Relaxed structures: KNb0.5Sb0.5O3/Ba0.5Sr0.5Zr0.25Sn0.75O3 on KNbO3(001)

Each layer is strained to the substrate's lattice, and an alloy is one ordered cell. In a superlattice, the layers' middles were held while the interfaces relaxed.

A superlattice of the two layers (Ba5K13Nb6O72Sb7Sn8Sr6Zr3), relaxed in r2SCAN:
120
Lattice="5.652 0 0 0 5.652 0 0.0004 -0.0016 48.9631" pbc="T T T"
Sb 2.827 2.825 0.043
Zr 0.002 5.651 0.009
O 4.159 1.408 0.137
O 1.495 4.243 0.133
O 1.386 1.519 0.153
O 4.269 4.131 0.152
Sr 0.002 2.824 2.132
O 2.826 2.828 2.104
Ba 2.827 5.65 2.127
O 0.003 5.65 2.145
O 1.617 1.216 4.219
O 4.488 1.668 4.209
Sn 2.827 2.825 4.227
O 1.165 3.982 4.212
O 4.036 4.434 4.217
Sn 0.001 5.651 4.211
O 5.651 0 6.294
Sr 0 2.824 6.296
O 2.829 2.826 6.31
Ba 2.827 5.651 6.303
Zr 0 -0.001 8.42
O 3.997 1.193 8.421
O 1.155 1.697 8.418
Sn 2.826 2.825 8.42
O 4.497 3.954 8.421
O 1.655 4.458 8.419
O 0.001 0 10.543
Ba 2.826 -0.001 10.542
Sr 0.001 2.825 10.549
O 2.824 2.825 10.537
Sn 0 -0.001 12.63
O 1.618 1.208 12.631
O 4.495 1.669 12.629
Sn 2.826 2.825 12.63
O 1.157 3.981 12.631
O 4.034 4.442 12.628
Ba 2.826 -0.001 14.717
Sr 0 2.825 14.71
O 2.829 2.825 14.723
O 5.651 5.651 14.717
Zr 0 -0.001 16.846
O 1.15 1.702 16.839
Sn 2.826 2.825 16.846
O 4.502 3.948 16.84
O 3.99 1.185 16.85
O 1.662 4.465 16.85
O 0 -0.001 18.967
Ba 2.826 -0.001 19.002
Sr 0 2.825 18.981
O 2.826 2.825 18.963
Sn 0 -0.001 21.051
O 1.564 1.261 21.065
O 4.474 1.647 21.052
Sn 2.826 2.825 21.054
O 1.177 4.002 21.051
O 4.088 4.389 21.066
Sr 5.651 2.827 23.031
K 2.826 0 23.087
O 2.824 2.826 23.169
O 0.001 5.65 23.175
Nb 0 0 25.108
O 1.381 1.445 25.097
O 4.25 1.423 25.101
Sb 2.826 2.826 25.122
O 1.402 4.229 25.103
O 4.27 4.207 25.097
K 2.826 0 27.111
O 5.652 0 27.12
K 0 2.826 27.126
O 2.827 2.826 27.102
Sb 0 -0.001 29.1
O 1.416 1.414 29.102
O 4.237 1.414 29.102
Nb 2.826 2.825 29.108
O 1.416 4.236 29.102
O 4.236 4.237 29.102
O 0 -0.001 31.088
K 2.826 -0.001 31.093
K 0 2.825 31.093
O 2.826 2.825 31.09
Nb 0 -0.002 33.081
O 1.413 1.411 33.081
O 4.24 1.411 33.081
Sb 2.826 2.824 33.081
O 1.413 4.238 33.081
O 4.24 4.238 33.081
O 0 -0.002 35.066
K 2.826 -0.002 35.066
K 0 2.824 35.066
O 2.826 2.824 35.066
Sb 0 -0.002 37.051
O 1.414 1.412 37.051
O 4.239 1.412 37.052
Nb 2.826 2.824 37.051
O 1.414 4.237 37.051
O 4.239 4.237 37.052
O 0 -0.002 39.037
K 2.826 -0.002 39.037
K 0 2.824 39.037
O 2.826 2.824 39.037
Nb 0.001 -0.002 41.021
O 1.413 1.411 41.018
O 4.24 1.411 41.018
Sb 2.827 2.824 41.025
O 1.413 4.238 41.018
O 4.24 4.238 41.018
K 0.001 2.824 43.007
O 2.827 2.825 43.004
O 0.002 5.649 43.002
K 2.827 5.65 43.006
O 1.42 1.414 44.984
O 4.237 1.415 44.984
Nb 2.827 2.824 44.995
O 1.418 4.232 44.986
O 4.236 4.233 44.986
Sb 0.001 5.65 44.983
O 0.002 -0.001 46.934
K 0.001 2.823 46.975
O 2.828 2.822 47.003
K 2.828 5.649 46.968
